Relaxed structures: P3121 Te(10-10) on Fd-3m MgAl2O4(100)

4 cells of Te(10-10) on 3 of MgAl2O4(100), with [0001] along [011]; the film is strained by −4.2% and −4.3% in the plane and +6.6% along its normal. The learned potential PET-MAD placed the film on the substrate, for up to three pairs of terminations. DFT then relaxed up to 6 Å on each side of the interface, with the rest of the substrate held and the rest of the film rigid, and the same atoms of each slab alone.

The strained slab of P3121 Te(10-10) alone (Te72), relaxed in r2SCAN+rVV10:
72
Lattice="5.7005 0 0 0 17.1015 0 0 0 38.4" pbc="T T F"
Te 5.088 2.598 7.736
Te 5.087 6.874 7.736
Te 5.088 11.149 7.736
Te 5.088 15.424 7.736
Te 3.124 0.095 8.757
Te 3.124 4.37 8.757
Te 3.124 8.646 8.757
Te 3.124 12.921 8.757
Te 1.196 2.561 9.838
Te 1.196 6.836 9.838
Te 1.196 11.112 9.838
Te 1.196 15.387 9.838
Te 4.782 0.383 11.949
Te 4.782 4.658 11.949
Te 4.782 8.934 11.949
Te 4.782 13.209 11.949
Te 2.795 2.141 13.022
Te 2.795 6.416 13.022
Te 2.795 10.692 13.022
Te 2.795 14.967 13.022
Te 0.891 0.337 14.09
Te 0.891 4.612 14.09
Te 0.891 8.887 14.09
Te 0.891 13.163 14.09
Te 4.705 2.47 16.077
Te 4.705 6.745 16.077
Te 4.705 11.021 16.077
Te 4.705 15.296 16.077
Te 2.795 0.003 17.146
Te 2.795 4.279 17.146
Te 2.795 8.554 17.146
Te 2.795 12.829 17.146
Te 0.891 2.474 18.213
Te 0.891 6.75 18.213
Te 0.891 11.025 18.213
Te 0.891 15.3 18.213
Te 4.705 0.332 20.201
Te 4.705 4.608 20.201
Te 4.705 8.883 20.201
Te 4.705 13.158 20.201
Te 2.795 2.141 21.269
Te 2.795 6.416 21.269
Te 2.795 10.692 21.269
Te 2.795 14.967 21.269
Te 0.891 0.337 22.337
Te 0.891 4.612 22.337
Te 0.891 8.887 22.337
Te 0.891 13.163 22.337
Te 4.705 2.47 24.324
Te 4.705 6.745 24.324
Te 4.705 11.021 24.324
Te 4.705 15.296 24.324
Te 2.795 0.003 25.393
Te 2.795 4.279 25.393
Te 2.795 8.554 25.393
Te 2.795 12.829 25.393
Te 0.826 2.503 26.472
Te 0.826 6.779 26.472
Te 0.826 11.054 26.472
Te 0.826 15.329 26.472
Te 4.364 0.396 28.584
Te 4.364 4.671 28.584
Te 4.364 8.947 28.584
Te 4.364 13.222 28.584
Te 2.433 2.214 29.726
Te 2.433 6.489 29.726
Te 2.433 10.765 29.726
Te 2.433 15.04 29.726
Te 0.474 0.43 30.722
Te 0.474 4.706 30.722
Te 0.474 8.981 30.722
Te 0.474 13.256 30.722
